Relaxed structures: Na on AlAs(110)

The contact is strained to fit the semiconductor's face, in one or more orientations, and the learned potential PET-MAD chose the terminations. DFT then relaxed each cell, with the semiconductor's middle held.

A periodic cell with two interfaces (Al39As45Na27), relaxed in r2SCAN:
111
Lattice="0 5.6763 0 -12.0413 0 0 -0.1223 -1.433 39.789" pbc="T T T"
Al -10.034 2.838 0
Al -6.021 2.838 0
Al -2.007 2.838 0
As -8.027 4.257 0
As -4.014 4.257 0
As 0 4.257 0
Al -12.041 0 2.007
Al -8.027 0 2.007
Al -4.014 0 2.007
As -10.034 1.419 2.007
As -6.021 1.419 2.007
As -2.007 1.419 2.007
Al -10.034 2.838 4.014
Al -6.021 2.838 4.014
Al -2.007 2.838 4.014
As -12.041 4.257 4.014
As -8.027 4.257 4.014
As -4.014 4.257 4.014
Al -12.041 0 6.021
Al -8.027 0 6.021
Al -4.014 0 6.021
As -10.034 1.419 6.021
As -6.021 1.419 6.021
As -2.007 1.419 6.021
Al -10.045 2.907 7.965
Al -6.002 2.85 8.044
As -8.01 4.279 7.99
Al -2.042 2.72 8.074
As -0.049 4.244 8.053
As -4.008 4.259 8.072
Al -7.992 0.075 9.938
As -10.007 1.546 9.991
Al -4.151 -0.027 10.138
Al -11.924 0.063 10.056
As -2.024 1.294 10.117
As -6.035 1.543 10.142
Na -1.936 3.903 10.906
Al -10.1 3.782 11.038
As -8.035 4.451 11.992
Al -6.1 3.035 12.204
As -4.161 4.441 12.313
As -11.803 4.758 12.419
Na -8.751 1.428 12.727
Na -0.318 1.905 12.691
Na -3.504 1.484 12.937
Na -6.277 -0.279 14.05
Na -9.468 4.071 14.446
As -6.574 2.404 14.657
Na -3.74 3.854 15.129
Na -0.436 5.092 15.185
Na -9.252 1.339 16.641
Na -0.824 2.356 16.839
Na -4.905 1.306 17.012
Na -7.283 3.952 17.127
As -10.342 4.198 17.207
Na -0.655 -0.546 18.699
Na -10.869 2.489 19.738
Na -4.436 4.359 19.713
Na -8.976 4.957 19.78
Na -2.652 1.552 20.579
Na -6.697 2.104 20.773
As -9.325 3.152 22.056
Na -1.402 4.008 22.17
As -4.283 3.118 22.376
Na -10.626 0.371 22.681
Na -6.882 4.603 22.725
Na -3.918 0.232 23.497
Na -8.074 1.725 24.23
Na -10.75 3.136 24.829
Na -2.343 2.652 25.074
Na -5.341 3.118 25.102
As -10.129 0.222 25.615
As -6.039 0.186 25.56
Na -0.795 -0.32 26.231
Al -8.091 -0.774 26.284
As -4.108 2.936 27.64
As -0.145 2.863 27.625
Al -6.043 1.415 27.714
Al -10.163 1.451 27.722
As -8.104 2.888 27.713
Al -2.175 1.638 28.131
As -10.135 0.008 29.735
As -6.142 0.013 29.742
Al -12.102 4.191 29.707
Al -4.166 4.222 29.716
As -2.108 -0.1 29.802
Al -8.134 4.26 29.77
Al -10.154 1.4 31.759
Al -6.132 1.411 31.762
Al -2.122 1.402 31.768
As -8.145 2.823 31.764
As -4.129 2.828 31.751
As -0.113 2.822 31.755
As -10.157 -0.014 33.768
As -6.143 -0.014 33.768
As -2.129 -0.014 33.768
Al -8.15 4.243 33.768
Al -4.136 4.243 33.768
Al -0.122 4.243 33.768
Al -10.157 1.405 35.775
Al -6.143 1.405 35.775
Al -2.129 1.405 35.775
As -8.15 2.824 35.775
As -4.136 2.824 35.775
As -0.122 2.824 35.775
As -10.157 -0.014 37.782
As -6.143 -0.014 37.782
As -2.129 -0.014 37.782
Al -8.15 4.243 37.782
Al -4.136 4.243 37.782
Al -0.122 4.243 37.782

A periodic cell with two interfaces (Al45As51Na36), relaxed in r2SCAN:
132
Lattice="4.0138 5.6763 0 -12.0413 5.6763 0 5.7334 -1.7169 36.6773" pbc="T T T"
Al -6.021 2.838 0
Al -2.007 2.838 0
Al 2.007 2.838 0
As -8.027 4.257 0
As -4.014 4.257 0
As 0 4.257 0
Al -6.021 8.515 0
As -8.027 9.934 0
As -2.007 1.419 2.007
Al -8.027 5.676 2.007
Al -4.014 5.676 2.007
Al 0 5.676 2.007
Al 4.014 5.676 2.007
As -10.034 7.095 2.007
As -6.021 7.095 2.007
As -2.007 7.095 2.007
Al -2.007 2.838 4.014
Al 2.007 2.838 4.014
As -8.027 4.257 4.014
As -4.014 4.257 4.014
As 0 4.257 4.014
Al -6.021 8.514 4.014
Al -2.007 8.515 4.014
As -8.027 9.934 4.014
As -2.007 1.419 6.021
As 2.007 1.419 6.021
Al -8.027 5.676 6.021
Al -4.014 5.676 6.021
Al 0 5.676 6.021
Al 4.014 5.676 6.021
As -6.021 7.095 6.021
As -2.007 7.095 6.021
Al 2.016 2.848 7.992
Al -1.865 2.925 8.034
As -8.11 4.305 8.034
As 0.082 4.286 8.048
As 4.039 4.274 8.039
Al -6.02 8.462 8.046
As -4.014 4.276 8.079
Al -2.131 8.586 8.053
Na 0.033 6.82 8.807
Al 0.054 0.581 9.472
Al -8.032 5.727 10.045
As 2.115 1.59 10.128
Al -4.197 5.783 10.078
As -6.141 7.21 10.119
As -1.795 1.758 10.238
As -2.22 7.278 10.205
Na 1.701 4.537 10.878
Na -1.467 4.508 11.123
Na -6.658 9.811 11.192
Al -6.209 3.648 11.492
As -4.146 4.532 12.248
As -8.168 4.642 12.308
Na 0.163 7.258 12.303
Na 0.17 1.992 12.413
Na -4.635 7.415 12.773
Na -8.274 7.471 12.832
As 0.271 4.663 13.567
Na 2.986 4.952 14.193
Na -2.384 4.362 14.577
Na -6.125 4.696 14.598
Na -5.712 10.409 14.76
Na 0.843 2.758 15.672
Na 0.203 6.337 16.037
Na -7.225 7.673 16.576
Na -3.646 7.089 16.941
Na 3.788 5.413 17.538
Na -8.632 4.707 18.042
Na -5.043 3.887 18.121
Na -1.524 3.381 18.488
Na 1.94 2.32 18.907
Na 1.154 5.798 19.703
Na -6.144 7.029 20.21
Na -2.242 6.678 20.522
Na 4.634 4.766 20.895
Na -4.073 9.431 21.461
Na -3.614 3.148 21.748
Na 3.055 2.087 22.113
Na -0.269 2.863 22.15
As 5.653 2.749 22.774
As -2.023 8.275 22.909
Na -6.02 5.491 23.777
Na 1.131 5.709 23.896
Na -2.281 5.689 24.021
Na 5.735 5.317 24.223
As -2.282 2.835 24.448
As 1.721 2.782 24.48
Na -4.247 8.311 24.793
Al -0.309 1.891 25.271
Na 4.394 2.437 25.451
Na -0.827 8.152 25.488
As 3.782 -0.307 26.334
As 3.7 5.446 26.516
As -4.249 5.518 26.478
Al 1.602 4.048 26.604
As -0.341 5.507 26.567
Al -2.247 3.994 26.678
Al -6.285 4.536 27.326
Al 5.812 4.696 27.65
Al 3.573 0.99 28.56
Al -0.213 1.111 28.646
As 5.652 2.455 28.644
As 1.736 2.627 28.598
Al -4.325 6.786 28.608
Al -0.234 6.76 28.642
As -2.266 2.53 28.656
As -2.273 8.191 28.662
As 3.726 -0.298 30.657
Al -6.308 3.959 30.657
Al -2.294 3.959 30.657
Al 1.72 3.959 30.657
Al 5.733 3.959 30.657
As -4.301 5.379 30.657
As -0.287 5.379 30.657
As 3.726 5.379 30.657
Al -0.287 1.121 32.664
Al 3.726 1.121 32.664
As -2.294 2.54 32.664
As 1.72 2.54 32.664
As 5.733 2.54 32.664
Al -4.301 6.798 32.664
Al -0.287 6.798 32.664
As -2.294 8.217 32.664
As 3.726 -0.298 34.67
Al -6.308 3.959 34.67
Al -2.294 3.959 34.67
Al 1.72 3.959 34.67
Al 5.733 3.959 34.67
As -4.301 5.379 34.67
As -0.287 5.379 34.67
As 3.726 5.379 34.67

A periodic cell with two interfaces (Al39As43Na32), relaxed in r2SCAN:
114
Lattice="4.0138 5.6763 0 -8.0275 5.6763 0 1.328 -2.2945 41.6171" pbc="T T T"
Al -2.007 2.838 0
Al 2.007 2.838 0
As -4.014 4.257 0
As 0 4.257 0
Al -2.007 8.514 0
As -4.014 9.934 0
Al 0 0 2.007
As -2.007 1.419 2.007
Al -4.014 5.676 2.007
Al 0 5.676 2.007
As -6.021 7.095 2.007
As -2.007 7.095 2.007
Al -2.007 2.838 4.014
Al 2.007 2.838 4.014
As -4.014 4.257 4.014
As 0 4.257 4.014
Al -2.007 8.514 4.014
As -4.014 9.934 4.014
Al 0 0 6.021
As -2.007 1.419 6.021
Al -4.014 5.676 6.021
Al 0 5.676 6.021
As -6.021 7.095 6.021
As -2.007 7.095 6.021
Al 2.039 2.826 8.043
Al -2.021 2.866 8.004
As -4.045 4.248 8.03
As 0.02 4.226 7.981
Al -2.028 8.483 8.072
As -4.007 9.961 8.066
Al -0.055 5.706 9.916
As -2.054 1.481 9.994
Al -0.035 0.072 10.079
Al -3.923 5.608 10.076
As -5.967 7.092 10.068
As -2.016 7.143 10.081
Al 1.818 2.962 11.982
As -0.033 4.481 12.032
Al -1.831 2.859 12.061
As 3.751 4.614 12.285
As -3.793 4.521 12.361
Na -3.559 7.49 12.478
Na -0.567 7.262 12.606
Al -6.029 4.635 13.459
Al -0.879 0.954 13.774
As 1.691 1.467 13.992
Na 0.256 4.108 14.845
Na -3.173 2.815 14.959
Na 3.258 3.594 15.229
Na -3.53 6.063 15.164
As -1.981 8.75 15.414
As 2.179 6.139 16.049
Na 1.053 0.303 16.466
Na -0.474 6.356 17.313
Na -1.78 2.889 17.934
Na -4.807 4.295 18.108
Na -3.375 7.847 18.205
Na 3.025 5.612 18.949
Na 1.262 2.919 19.067
Na -2.109 5.201 20.742
Na -5.516 6.165 20.926
Na -4.09 2.282 21.051
Na -3.479 9.108 21.534
Na 1.137 4.795 21.884
Na -0.7 1.72 21.989
Na -4.398 4.454 23.787
Na 2.259 2.35 23.998
Na -2.193 7.029 24.262
Na -1.055 3.913 24.621
Na 0.549 -0.543 25.019
Na 1.308 6.412 25.08
Na -4.99 2.698 27.036
As -0.616 5.521 27.038
Na 3.403 2.166 27.103
Na -0.614 2.678 27.543
Na -3.119 4.955 28.096
Na 1.885 5.095 28.508
Na 1.095 -0.642 28.97
As -2.906 2.347 29.295
As 1.511 2.294 29.36
Al -0.648 6.384 29.397
As -2.652 7.785 29.526
Al -4.687 6.836 30.243
Na -0.733 1.654 30.787
Al -2.786 3.494 31.447
As -0.668 4.857 31.443
Al 1.42 3.485 31.551
As 3.405 4.799 31.586
As -4.776 4.875 31.653
Al -2.713 9.014 31.68
As -2.672 2.015 33.51
Al -0.625 6.187 33.537
Al -0.682 0.51 33.607
As 1.289 2.01 33.563
As -2.647 7.59 33.64
Al -4.73 6.281 33.663
Al -2.686 3.382 35.596
Al 1.328 3.382 35.596
As -4.693 4.801 35.596
As -0.679 4.801 35.596
As 3.335 4.801 35.596
Al -2.686 9.058 35.596
Al -0.679 0.544 37.603
As -2.686 1.963 37.603
As 1.328 1.963 37.603
Al -4.693 6.22 37.603
Al -0.679 6.22 37.603
As -2.686 7.639 37.603
Al -2.686 3.382 39.61
Al 1.328 3.382 39.61
As -4.693 4.801 39.61
As -0.679 4.801 39.61
As 3.335 4.801 39.61
Al -2.686 9.058 39.61

A periodic cell with two interfaces (Al24As28Na19), relaxed in r2SCAN:
71
Lattice="4.0138 5.6763 0 -4.0138 5.6763 0 -0.0246 2.6918 37.9568" pbc="T T T"
Al -2.007 2.838 0
Al 2.007 2.838 0
As 0 4.257 0
As 0 9.934 0
Al 0 5.676 2.007
As -2.007 7.095 2.007
As 2.007 7.095 2.007
Al 0 11.353 2.007
As 0 4.257 4.014
Al -2.007 8.515 4.014
Al 2.007 8.515 4.014
As 0 9.934 4.014
Al 0 5.676 6.021
As -2.007 7.095 6.021
As 2.007 7.095 6.021
Al 0 11.353 6.021
As -0.003 4.231 7.985
As -0.001 9.907 7.985
Al -2.009 8.486 8.082
Al 2.005 8.485 8.08
Al -0.009 5.666 9.94
Al 0 11.343 9.94
As 2.002 7.095 10.146
As -2.011 7.108 10.155
As -0.016 4.283 11.92
As 0.003 9.96 11.92
Al -2.014 8.719 12.192
Al 2 8.681 12.184
Na 0.014 1.074 12.994
Na -0.03 6.75 12.994
As 1.999 7.78 14.642
Na -0.032 4.194 14.705
As -2.015 7.839 14.661
Na 0.016 9.87 14.705
Na 0.002 1.249 16.591
Na -0.019 6.925 16.592
Na 1.998 9.422 17.486
Na -2.016 9.52 17.473
Na -2.019 6.578 19.728
Na 2.001 6.493 19.959
Na -0.063 3.677 20.433
Na 0.044 9.346 20.435
Na -0.266 6.434 22.814
Na 0.261 12.098 22.811
Na -2.02 9.407 23.439
Na 2.013 8.706 23.557
As -3.366 7.738 25.495
As -0.69 7.738 25.497
Na -0.259 4.947 25.928
Na 0.219 10.621 25.925
Na 1.986 6.968 26.558
As 1.985 9.65 27.891
As -2.028 10.084 27.928
Al 0.176 2.784 27.951
Al -0.22 8.46 27.95
Al -2.029 5.433 29.882
As -0.087 6.948 29.907
As 0.041 12.623 29.907
Al 1.983 5.611 29.996
Al -0.025 2.692 31.936
Al -0.025 8.368 31.936
As -2.031 9.787 31.936
As 1.982 9.787 31.936
Al -2.031 5.53 33.943
Al 1.982 5.53 33.943
As -0.025 6.949 33.943
As -0.025 12.625 33.943
Al -0.025 2.692 35.95
Al -0.025 8.368 35.95
As -2.031 9.787 35.95
As 1.982 9.787 35.95
